Relaxed structures from a DFT study of interstitial H near the interface of amorphous Al2O3 on amorphous In3GaZn2O8

They can include metastable forms and reference structures, such as a clean host or a free molecule. Learned potentials proposed many of the starting structures, and made any amorphous part.

A periodic cell (Al52Ga10HIn30O158Zn20, net moment 1 μB), relaxed in r2SCAN:
271
Lattice="11 0 0 0 11 0 0 0 26.1985" pbc="T T T"
O 7.538 9.466 0.248
O 0.339 10.049 0.204
In 8.231 3.515 0.428
O 5.539 7.145 0.63
In 2.557 3.733 0.673
Zn 6.958 0.235 0.834
Zn 3.608 0.33 0.793
O 9.204 5.187 1.038
Ga 5.732 5.26 1.071
In 3.458 7.441 1.111
In 9.391 9.086 1.098
O 5.974 3.184 1.169
O 1.303 7.707 1.162
O 3.854 5.207 1.429
In 0.087 5.996 1.463
Zn 0.054 2.404 1.645
O 9.185 2.239 1.722
O 3.281 9.657 1.741
O 3.3 2.027 1.934
Zn 1.345 9.701 1.952
O 1.033 3.965 2.299
O 5.853 0.106 2.437
O 9.431 7.483 2.439
O 0.874 0.766 2.556
O 8.852 10.529 2.55
In 5.336 2.115 2.823
O 6.505 5.61 2.8
Zn 8.442 5.729 2.755
O 3.922 7.256 3.17
Zn 4.152 5.195 3.429
Ga 10.326 0.074 3.505
Ga 2.336 1.512 3.484
Zn 8.885 2.743 3.545
O 0.56 6.493 3.644
O 0.24 9.417 3.614
In 4.296 9.433 3.58
O 7.18 1.966 3.941
O 9.45 4.514 4.055
Ga 10.191 7.725 4.144
In 7.269 10.677 4.142
O 4.729 3.528 4.247
O 6.17 8.886 4.202
O 3.55 0.348 4.288
Zn 2.309 7.101 4.301
In 0.655 4.422 4.364
O 10.103 1.521 4.576
In 6.412 6.861 4.658
O 2.661 5.273 4.82
O 1.801 2.565 4.908
O 8.547 7.106 5.05
O 2.973 8.677 5.248
Zn 1.208 9.459 5.327
O 8.889 10.152 5.518
In 6.383 2.873 5.646
O 6.865 4.982 5.804
O 10.857 8.1 5.919
O 6.342 0.447 5.96
Zn 4.324 0.49 6.055
In 3.237 3.846 6.131
In 8.984 5.012 6.112
In 9.263 1.031 6.428
O 0.132 4.818 6.391
O 5.244 6.947 6.409
Zn 1.258 1.588 6.559
O 4.605 2.356 6.649
O 8.248 2.932 6.709
In 8.855 8.415 6.845
O 1.251 10.66 6.78
Zn 0.375 6.583 7.123
In 3.872 8.246 7.16
Zn 5.981 5.502 7.505
O 4.301 10.306 7.641
O 10.708 1.807 7.658
O 9.38 6.462 7.714
O 2.226 2.837 7.759
O 1.736 7.813 7.948
O 4.192 4.75 7.967
O 7.168 8.719 8.033
In 6.459 10.715 7.966
Ga 0.915 9.542 8.151
O 8.388 0.519 8.274
In 4.174 2.601 8.725
In 7.928 2.72 8.804
O 10.162 9.253 8.783
O 6.054 1.693 8.953
In 0.502 3.16 9.02
O 7.008 4.702 9.044
O 4.309 8.013 9.261
Zn 8.772 5.633 9.385
O 9.587 3.86 9.675
O 1.765 9.843 9.812
In 3.935 10.136 9.847
In 9.546 0.119 9.943
In 3.868 5.509 9.853
Zn 1.892 7.83 9.975
In 6.483 8.072 9.961
O 3.402 1.193 10.067
O 6.036 10.194 10.206
O 1.998 4.071 10.299
Ga 9.934 8.121 10.331
O 10.974 1.528 10.441
O 8.351 7.236 10.474
O 4.673 3.613 10.649
O 0.252 6.914 10.586
Zn 1.63 0.642 10.697
Zn 6.213 1.169 10.849
O 8.137 1.535 10.761
O 5.576 6.305 10.928
Zn 6.459 4.557 11.059
O 2.818 6.711 11.209
O 9.904 9.624 11.488
Ga 3.123 2.971 11.568
In 9.383 2.822 11.756
In 1.258 5.455 11.885
O 3.737 9.565 12.017
O 2.203 1.54 12.344
O 7.813 4.214 12.35
In 4.463 7.438 12.322
O 10.908 3.957 12.405
H 8.436 7.451 12.54
O 5.429 1.22 12.602
O 6.25 8.48 12.602
O 2.933 4.338 12.795
Zn 5.498 10.299 12.787
O 10.081 1.389 13.318
Ga 10.03 9.194 13.27
O 8.796 7.733 13.405
Ga 0.904 1.509 13.605
In 2.505 9.472 13.671
O 0.648 8.438 13.751
O 0.81 5.717 14.013
Ga 5.897 2.071 14.14
O 5.66 3.919 14.119
Al 7.528 4.224 14.117
Al 10.936 4.23 14.122
O 3.423 7.539 14.051
Zn 3.849 4.573 14.364
O 7.68 2.437 14.506
In 7.069 8.421 14.537
O 1.378 0.001 14.551
O 6.307 10.378 14.637
O 0.932 2.939 14.758
O 9.349 4.558 14.791
O 9.434 9.984 14.828
Al 0.715 7.133 14.959
In 9.132 1.114 15.208
O 7.239 5.767 15.215
O 10.139 7.269 15.81
O 3.043 9.391 15.753
O 5.215 1.563 15.855
O 4.03 5.772 15.933
Al 8.934 5.94 15.852
Al 3.617 7.641 15.889
O 5.586 7.684 15.946
Al 6.118 0.049 16.238
O 1.887 6.883 16.222
O 2.99 3.533 16.297
Al 9.729 8.981 16.294
Al 1.803 10.544 16.27
Al 5.77 5.854 16.353
Al 1.212 2.668 16.513
O 8.032 8.501 16.565
O 10.368 2.086 16.681
Al 2.351 5.197 16.712
O 7.79 0.404 16.767
O 2.025 1.159 16.892
Al 4.532 2.854 16.921
O 0.265 9.725 16.931
O 5.751 4.165 17.145
O 0.616 4.328 17.057
O 8.848 5.109 17.403
O 5.468 9.861 17.377
Al 9.75 3.551 17.461
Al 6.513 8.292 17.471
O 8.022 2.864 17.878
O 6.62 6.403 17.927
O 3.827 7.765 17.874
Al 7.247 4.445 18.088
O 2.565 10.276 18.227
Al 7.885 1.199 18.344
Al 4.065 9.425 18.346
O 4.209 2.035 18.434
O 2.521 5.318 18.465
Al 2.529 1.153 18.719
Al 0.809 9.636 18.679
O 1.405 2.59 18.829
Al 2.683 6.979 18.965
Al 1.081 4.39 19.105
O 6.445 0.595 19.172
O 10.169 3.502 19.225
O 1.297 8.013 19.163
O 6.792 8.553 19.227
O 10.122 9.106 19.275
O 9.308 0.883 19.362
O 10.991 5.766 19.443
O 0.759 0.217 19.583
Al 10.865 1.856 19.571
Al 7.179 6.818 19.672
O 7.483 4.771 19.843
Al 10.633 7.455 19.915
Al 5.065 1.566 19.966
Al 9.4 5.057 20.003
O 8.888 6.829 20.041
O 4.501 9.385 20.14
Al 6.349 10.005 20.292
Al 9.454 10.363 20.277
O 3.336 0.916 20.397
O 3.388 6.804 20.566
O 5.889 6.408 20.849
O 1.792 4.338 20.92
O 5.899 2.859 20.964
O 7.941 10.221 21.073
O 0.407 1.916 21.303
Al 6.095 4.66 21.326
Al 4.789 7.788 21.303
O 5.54 0.392 21.391
Al 0.921 0.201 21.498
Al 3.77 10.518 21.487
O 0.126 7.436 21.627
O 2.056 9.843 21.554
O 9.811 4.646 21.662
Al 2.906 5.518 21.663
O 10.379 10.41 21.758
O 6.135 8.801 21.96
Al 1.339 3.114 22.112
O 4.326 4.586 22.206
Al 6.479 1.697 22.317
Al 1.671 8.171 22.404
Al 0.081 5.771 22.556
O 3.592 8.281 22.596
O 8.14 2.301 22.707
Al 7.515 9.586 22.665
O 7.145 4.871 22.829
O 1.855 6.319 22.831
O 2.735 2.424 23.014
Al 8.782 4.107 23.004
O 3.955 10.925 23.303
O 0.996 0.424 23.447
O 0.611 4.061 23.361
Al 4.11 3.416 23.529
O 8.929 8.898 23.483
Al 10.401 9.992 23.455
O 6.988 0.087 23.571
O 5.557 2.406 23.693
O 9.768 5.893 23.782
Al 2.629 0.871 23.9
O 0.703 8.805 23.868
O 4.946 6.417 24.083
Al 6.497 5.754 24.25
Al 4.094 7.892 24.225
Al 8.523 1.514 24.28
Al 9.186 7.379 24.439
Al 5.378 10.791 24.368
O 9.803 0.32 24.58
O 9.313 3.358 24.619
O 5.338 9.083 24.826
O 7.493 7.107 24.854
Al 0.045 3.834 24.993
O 3.973 3.384 25.311
Al 0.511 0.591 25.379
O 2.767 8.03 25.354
O 2.331 0.617 25.575
Al 5.657 2.583 25.606
O 6.552 4.588 25.581
Al 0.973 8.389 25.635
O 7.434 1.781 25.668
O 5.161 0.761 25.838
O 10.212 7.766 25.807
Al 6.502 8.207 25.848
O 0.427 2.313 25.874
O 0.987 4.939 25.995

A periodic cell (Al52Ga10HIn30O158Zn20, charge -1), relaxed in r2SCAN:
271
Lattice="11 0 0 0 11 0 0 0 26.1985" pbc="T T T"
O 7.534 9.466 0.226
O 0.328 10.046 0.189
In 8.205 3.517 0.433
O 5.521 7.146 0.605
In 2.55 3.725 0.674
Zn 6.964 0.237 0.824
Zn 3.595 0.323 0.782
O 9.197 5.186 1.013
O 5.964 3.175 1.15
Ga 5.721 5.263 1.056
In 3.439 7.441 1.101
O 1.284 7.705 1.142
In 9.384 9.077 1.085
O 3.846 5.206 1.417
In 0.083 5.983 1.459
Zn 0.043 2.379 1.643
O 9.171 2.226 1.702
O 3.27 9.649 1.727
O 3.288 2.014 1.924
Zn 1.333 9.691 1.953
O 1.024 3.946 2.282
O 5.85 0.1 2.412
O 9.441 7.472 2.418
O 8.853 10.515 2.54
O 0.866 0.745 2.552
Zn 8.443 5.723 2.744
In 5.328 2.103 2.811
O 6.503 5.605 2.772
O 3.904 7.254 3.157
Zn 4.158 5.196 3.424
Ga 10.318 0.044 3.522
Ga 2.331 1.489 3.483
Zn 8.883 2.721 3.536
O 0.56 6.473 3.626
O 0.247 9.398 3.626
In 4.281 9.418 3.578
O 7.173 1.952 3.921
O 9.454 4.497 4.027
Ga 10.199 7.709 4.132
In 7.265 10.666 4.131
O 4.729 3.521 4.232
O 6.166 8.877 4.18
O 3.556 0.336 4.284
Zn 2.3 7.089 4.309
In 0.661 4.399 4.355
O 10.101 1.511 4.564
In 6.418 6.853 4.648
O 2.662 5.256 4.804
O 1.805 2.541 4.91
O 8.553 7.096 5.02
O 2.95 8.671 5.251
Zn 1.189 9.454 5.373
O 8.907 10.142 5.5
In 6.381 2.858 5.631
O 6.875 4.969 5.785
O 10.862 8.068 5.919
O 6.354 0.435 5.955
Zn 4.333 0.471 6.059
In 3.242 3.834 6.125
In 8.994 4.984 6.086
In 9.283 1.01 6.431
O 0.143 4.804 6.374
O 5.226 6.915 6.38
Zn 1.274 1.564 6.579
O 4.609 2.338 6.644
O 8.246 2.91 6.685
In 8.87 8.391 6.831
O 1.163 10.636 6.847
Zn 0.384 6.557 7.135
In 3.858 8.211 7.153
Zn 5.99 5.485 7.484
O 10.7 1.888 7.615
O 4.316 10.265 7.631
O 9.378 6.432 7.673
O 2.243 2.826 7.767
O 4.206 4.729 7.963
O 1.718 7.78 8.006
O 7.171 8.703 7.983
In 6.479 10.702 7.955
Ga 0.883 9.502 8.231
O 8.415 0.514 8.296
In 4.188 2.599 8.729
In 7.939 2.71 8.773
O 6.071 1.683 8.947
O 10.158 9.215 8.929
In 0.521 3.167 9.011
O 7.014 4.681 9.048
O 4.349 7.939 9.236
Zn 8.764 5.66 9.345
O 9.599 3.891 9.676
In 3.91 5.583 9.815
In 3.95 10.083 9.833
In 6.527 8.048 9.916
O 1.779 9.811 9.869
In 9.534 0.088 10.007
O 3.433 1.14 10.017
Zn 1.861 7.798 10.053
O 6.064 10.158 10.197
O 1.973 4.067 10.338
O 10.975 1.524 10.434
O 8.362 7.211 10.457
Ga 9.922 8.121 10.556
Zn 1.658 0.672 10.654
O 4.664 3.636 10.658
O 0.243 6.894 10.718
Zn 6.215 1.158 10.828
O 8.148 1.557 10.796
O 5.628 6.299 10.938
Zn 6.469 4.54 11.074
O 2.855 6.681 11.248
Ga 3.132 3.025 11.583
In 9.359 2.953 11.65
O 9.845 9.651 11.64
In 1.263 5.42 11.931
O 3.807 9.492 11.996
O 2.269 1.545 12.321
In 4.56 7.401 12.349
O 7.813 4.249 12.417
O 10.964 3.752 12.515
O 5.434 1.128 12.568
O 6.36 8.467 12.672
Zn 5.582 10.234 12.703
O 2.89 4.313 12.882
H 8.307 6.651 13.266
O 10.273 0.885 13.406
Ga 10.404 9.946 13.391
Ga 1.03 1.536 13.623
In 2.601 9.418 13.67
O 0.635 8.567 13.804
O 0.662 5.764 13.976
O 3.474 7.504 14.04
O 5.642 3.684 14.095
O 8.645 7.09 14.06
Ga 5.926 1.845 14.164
Al 7.475 4.068 14.188
Al 10.92 4.212 14.201
O 7.739 2.27 14.43
Zn 3.911 4.448 14.405
O 1.501 10.983 14.537
In 7.193 8.556 14.586
O 6.308 10.471 14.67
O 0.892 2.889 14.822
O 9.33 4.428 14.88
O 9.316 9.882 14.898
Al 0.656 7.184 14.954
In 9.155 1.056 15.329
O 7.119 5.452 15.345
Al 8.855 6.008 15.689
O 3.106 9.359 15.766
O 5.221 1.538 15.933
O 4.026 5.729 15.923
Al 3.65 7.602 15.868
O 5.623 7.646 15.942
O 10.215 7.237 15.986
O 1.908 6.871 16.144
Al 6.116 0.038 16.319
O 2.974 3.509 16.318
Al 1.861 10.508 16.272
Al 5.732 5.813 16.406
Al 9.743 8.908 16.372
Al 1.216 2.646 16.595
Al 2.336 5.196 16.681
O 8.041 8.474 16.654
O 7.788 0.384 16.838
O 10.368 2.074 16.753
O 2.036 1.124 16.893
O 0.285 9.739 16.91
Al 4.509 2.833 16.97
O 0.598 4.344 17.009
O 5.671 4.148 17.276
Al 9.742 3.641 17.374
O 8.83 5.184 17.364
O 5.469 9.82 17.405
Al 6.503 8.245 17.488
O 8.02 2.894 17.824
O 3.824 7.726 17.871
O 6.58 6.391 17.966
Al 7.255 4.481 18.056
O 2.571 10.247 18.228
Al 4.059 9.383 18.345
Al 7.865 1.253 18.37
O 2.488 5.317 18.44
O 4.159 1.999 18.467
Al 2.499 1.122 18.732
Al 0.808 9.64 18.659
O 1.389 2.602 18.754
Al 2.662 6.967 18.956
Al 1.05 4.402 19.084
O 1.283 8.016 19.148
O 6.422 0.616 19.173
O 10.166 3.535 19.17
O 6.769 8.537 19.25
O 10.111 9.126 19.247
O 9.285 0.911 19.379
O 10.987 5.784 19.444
O 0.763 0.242 19.529
Al 10.838 1.88 19.511
Al 7.167 6.807 19.687
O 7.485 4.767 19.837
Al 10.614 7.466 19.899
Al 5.029 1.558 19.986
Al 9.388 5.066 19.972
O 8.878 6.841 20.044
O 4.481 9.373 20.138
Al 6.327 10.001 20.284
Al 9.428 10.373 20.26
O 3.282 0.906 20.433
O 3.376 6.796 20.554
O 1.782 4.33 20.895
O 5.877 6.394 20.86
O 5.886 2.845 20.968
O 7.92 10.226 21.063
O 0.4 1.931 21.248
Al 6.09 4.644 21.313
Al 4.78 7.776 21.297
O 5.512 0.378 21.384
Al 0.921 0.217 21.455
O 2.022 9.827 21.522
Al 3.741 10.489 21.491
O 9.802 4.642 21.633
Al 2.893 5.508 21.646
O 0.103 7.449 21.614
O 10.374 10.427 21.723
O 6.121 8.793 21.958
Al 1.318 3.114 22.093
O 4.31 4.577 22.193
Al 6.472 1.677 22.321
Al 1.649 8.173 22.385
Al 0.059 5.775 22.527
O 3.574 8.293 22.579
O 8.132 2.302 22.697
Al 7.497 9.588 22.655
O 7.133 4.866 22.819
O 1.834 6.317 22.803
O 2.714 2.434 23.004
Al 8.777 4.123 22.988
O 0.588 4.061 23.343
O 3.928 10.919 23.296
O 0.984 0.435 23.408
Al 10.399 10.008 23.422
O 6.954 0.084 23.547
Al 4.097 3.414 23.519
O 8.924 8.911 23.457
O 5.54 2.4 23.682
O 9.737 5.897 23.745
O 0.694 8.817 23.849
Al 2.609 0.879 23.883
O 4.931 6.422 24.047
Al 6.481 5.758 24.232
Al 4.078 7.895 24.21
Al 8.544 1.556 24.278
Al 9.17 7.389 24.411
Al 5.356 10.79 24.356
O 9.799 0.329 24.556
O 9.306 3.364 24.604
O 7.476 7.119 24.825
O 5.319 9.084 24.815
Al 0.04 3.829 24.985
O 3.961 3.382 25.299
O 2.749 8.023 25.334
Al 0.499 0.586 25.372
O 2.316 0.612 25.556
O 7.426 1.782 25.647
Al 5.642 2.574 25.593
O 6.537 4.597 25.565
Al 0.956 8.39 25.619
O 5.145 0.76 25.823
O 10.199 7.768 25.776
Al 6.489 8.213 25.834
O 0.409 2.306 25.862
O 0.983 4.934 25.98

A periodic cell (Al52Ga10HIn30O158Zn20, charge +1), relaxed in HSE06:
271
Lattice="11 0 0 0 11 0 0 0 26.1985" pbc="T T T"
O 0.311 10.055 0.197
O 7.514 9.47 0.251
In 8.227 3.529 0.418
O 5.515 7.177 0.608
In 2.574 3.764 0.686
Zn 6.908 0.231 0.81
Zn 3.578 0.352 0.773
O 9.201 5.19 1.05
Ga 5.736 5.308 1.064
In 3.44 7.466 1.085
O 1.284 7.7 1.129
In 9.357 9.08 1.095
O 5.986 3.204 1.158
O 3.868 5.224 1.431
In 0.079 5.995 1.446
Zn 0.057 2.409 1.617
O 9.184 2.271 1.718
O 3.266 9.679 1.739
O 3.313 2.039 1.941
Zn 1.328 9.709 1.932
O 1.038 3.971 2.289
O 9.442 7.5 2.441
O 5.857 0.138 2.452
O 0.874 0.788 2.557
O 8.862 10.513 2.568
In 5.367 2.142 2.806
O 6.492 5.673 2.808
Zn 8.444 5.743 2.761
O 3.886 7.29 3.129
Zn 4.191 5.212 3.429
Ga 10.333 0.082 3.498
Ga 2.349 1.509 3.479
Zn 8.902 2.732 3.552
O 0.557 6.493 3.623
O 0.266 9.44 3.623
In 4.278 9.425 3.57
O 7.187 1.973 3.953
O 9.455 4.514 4.051
Ga 10.206 7.742 4.144
O 4.756 3.521 4.242
O 6.15 8.912 4.193
In 7.267 10.688 4.151
O 3.505 0.307 4.309
In 0.668 4.434 4.343
Zn 2.305 7.085 4.276
O 10.101 1.502 4.592
In 6.48 6.918 4.692
O 2.689 5.263 4.81
O 1.82 2.575 4.894
O 8.58 7.138 5.063
O 2.978 8.627 5.267
Zn 1.244 9.492 5.332
O 8.861 10.177 5.545
In 6.389 2.88 5.641
O 6.89 4.989 5.793
O 10.896 8.126 5.899
O 6.328 0.471 5.962
Zn 4.316 0.495 6.065
In 3.234 3.842 6.126
In 9.002 5.036 6.086
O 0.144 4.853 6.342
In 9.247 1.036 6.447
O 5.269 6.95 6.393
Zn 1.288 1.585 6.543
O 4.61 2.38 6.663
O 8.241 2.944 6.717
O 1.469 10.668 6.793
In 8.964 8.489 6.936
Zn 0.383 6.606 7.106
In 3.888 8.234 7.136
Zn 5.995 5.483 7.481
O 10.729 1.818 7.602
O 4.344 10.266 7.635
O 9.394 6.458 7.675
O 2.23 2.869 7.77
O 4.186 4.782 7.958
O 7.191 8.761 7.996
In 6.469 10.739 7.952
O 1.683 7.786 8.059
Ga 0.943 9.576 8.14
O 8.363 0.591 8.311
O 10.179 9.471 8.565
In 4.17 2.622 8.738
In 7.926 2.722 8.801
O 6.052 1.729 8.986
In 0.491 3.085 9.023
O 7.043 4.719 9.05
O 4.389 7.946 9.187
Zn 8.83 5.71 9.367
O 9.597 3.863 9.687
In 3.85 5.67 9.762
In 3.909 10.063 9.806
In 6.501 8.079 9.874
O 1.751 9.811 9.85
In 9.556 10.97 9.937
O 3.413 1.124 9.982
Zn 1.438 7.85 10.126
O 6.004 10.156 10.188
O 1.878 4.047 10.341
O 10.954 1.444 10.42
O 8.29 7.244 10.452
O 4.588 3.704 10.609
Zn 1.665 0.667 10.663
Zn 6.25 1.106 10.838
O 8.18 1.481 10.795
O 5.54 6.337 10.919
Zn 6.437 4.603 11.024
O 0.014 6.884 11.039
O 2.716 6.74 11.114
Ga 3.093 3.069 11.554
Ga 9.556 7.835 11.615
In 9.36 2.863 11.668
O 9.864 9.67 11.735
In 1.236 5.392 11.935
O 3.732 9.537 12.001
O 2.256 1.591 12.319
O 7.815 4.273 12.348
In 4.433 7.438 12.273
O 10.936 3.711 12.54
O 5.453 1.179 12.583
O 6.217 8.466 12.679
O 2.902 4.369 12.841
Zn 5.491 10.272 12.792
H 8.188 6.637 12.978
O 8.733 7.367 13.303
O 10.203 1.042 13.387
Ga 10.493 10.117 13.463
Ga 0.984 1.625 13.588
In 2.524 9.38 13.646
O 0.582 8.541 13.769
O 0.671 5.739 13.97
O 3.414 7.477 14.006
Ga 5.921 1.987 14.135
O 5.671 3.834 14.108
Al 7.509 4.174 14.123
Al 10.903 4.216 14.213
O 7.728 2.374 14.418
Zn 3.889 4.533 14.385
O 1.299 10.941 14.436
In 7.151 8.485 14.52
O 6.322 10.417 14.655
O 0.899 2.921 14.839
O 9.308 4.504 14.846
Al 0.641 7.17 14.911
O 9.339 9.973 14.897
O 7.212 5.71 15.216
In 9.089 1.114 15.324
O 3.035 9.377 15.69
O 10.103 7.242 15.821
O 5.213 1.564 15.858
O 4.019 5.758 15.928
Al 8.892 5.925 15.865
Al 3.61 7.612 15.853
O 5.581 7.673 15.914
O 1.862 6.867 16.131
Al 1.788 10.5 16.235
Al 6.09 0.046 16.265
O 2.968 3.532 16.314
Al 9.705 8.935 16.306
Al 5.755 5.854 16.351
Al 1.202 2.659 16.61
O 8.002 8.466 16.552
O 10.338 2.079 16.73
Al 2.317 5.203 16.691
O 7.745 0.413 16.816
O 2.013 1.117 16.823
Al 4.514 2.851 16.927
O 0.257 9.694 16.891
O 0.569 4.347 17.028
O 5.729 4.159 17.149
O 8.82 5.121 17.427
O 5.435 9.842 17.368
Al 9.729 3.573 17.468
Al 6.473 8.272 17.45
O 3.786 7.754 17.841
O 8.004 2.876 17.885
O 6.589 6.396 17.922
Al 7.219 4.454 18.095
O 2.546 10.252 18.179
Al 4.043 9.402 18.341
Al 7.849 1.221 18.381
O 4.176 2.012 18.422
O 2.47 5.329 18.44
Al 0.791 9.629 18.65
Al 2.506 1.115 18.689
O 1.378 2.584 18.711
Al 2.655 6.978 18.953
Al 1.043 4.4 19.096
O 1.27 8.013 19.146
O 6.407 0.599 19.174
O 10.174 3.512 19.222
O 6.75 8.545 19.207
O 10.102 9.116 19.24
O 9.29 0.89 19.36
O 10.964 5.776 19.442
O 0.76 0.225 19.526
Al 10.849 1.851 19.529
Al 7.149 6.819 19.668
O 7.46 4.779 19.844
Al 10.605 7.463 19.903
Al 5.026 1.561 19.968
Al 9.371 5.074 19.995
O 8.861 6.842 20.02
O 4.468 9.38 20.124
Al 6.315 9.998 20.284
Al 9.428 10.361 20.257
O 3.299 0.901 20.377
O 3.372 6.797 20.544
O 5.867 6.407 20.848
O 1.785 4.322 20.884
O 5.865 2.86 20.962
O 7.915 10.22 21.047
O 0.427 1.92 21.245
Al 6.067 4.661 21.336
Al 4.766 7.785 21.292
O 5.504 0.393 21.382
Al 0.914 0.204 21.462
O 2.031 9.839 21.53
Al 3.745 10.509 21.476
Al 2.882 5.515 21.642
O 0.093 7.453 21.612
O 9.78 4.661 21.65
O 10.367 10.424 21.72
O 6.108 8.814 21.931
Al 1.321 3.118 22.093
O 4.298 4.592 22.211
Al 6.455 1.7 22.316
Al 1.641 8.176 22.386
Al 0.046 5.785 22.536
O 3.564 8.284 22.575
Al 7.485 9.602 22.643
O 8.113 2.323 22.704
O 7.117 4.881 22.834
O 1.82 6.321 22.792
O 2.708 2.441 23.015
Al 8.761 4.135 23.003
O 0.582 4.067 23.334
O 3.922 10.934 23.286
O 0.972 0.433 23.411
Al 10.382 10.009 23.42
O 6.953 0.101 23.541
Al 4.089 3.421 23.533
O 8.906 8.922 23.452
O 5.53 2.406 23.692
O 9.738 5.914 23.759
O 0.675 8.817 23.849
Al 2.597 0.878 23.877
O 4.932 6.447 24.073
Al 6.478 5.779 24.246
Al 4.073 7.917 24.208
Al 8.521 1.552 24.271
Al 5.351 10.818 24.342
Al 9.167 7.407 24.411
O 9.785 0.334 24.547
O 9.303 3.377 24.61
O 7.474 7.14 24.827
O 5.317 9.111 24.802
Al 0.046 3.821 24.975
O 3.967 3.393 25.316
O 2.747 8.05 25.339
Al 0.486 0.585 25.356
O 2.304 0.61 25.548
Al 5.649 2.592 25.602
O 6.552 4.635 25.594
Al 0.943 8.405 25.618
O 7.423 1.803 25.651
O 5.151 0.769 25.831
O 0.399 2.299 25.85
O 10.181 7.792 25.788
Al 6.478 8.23 25.818
O 0.983 4.911 25.994
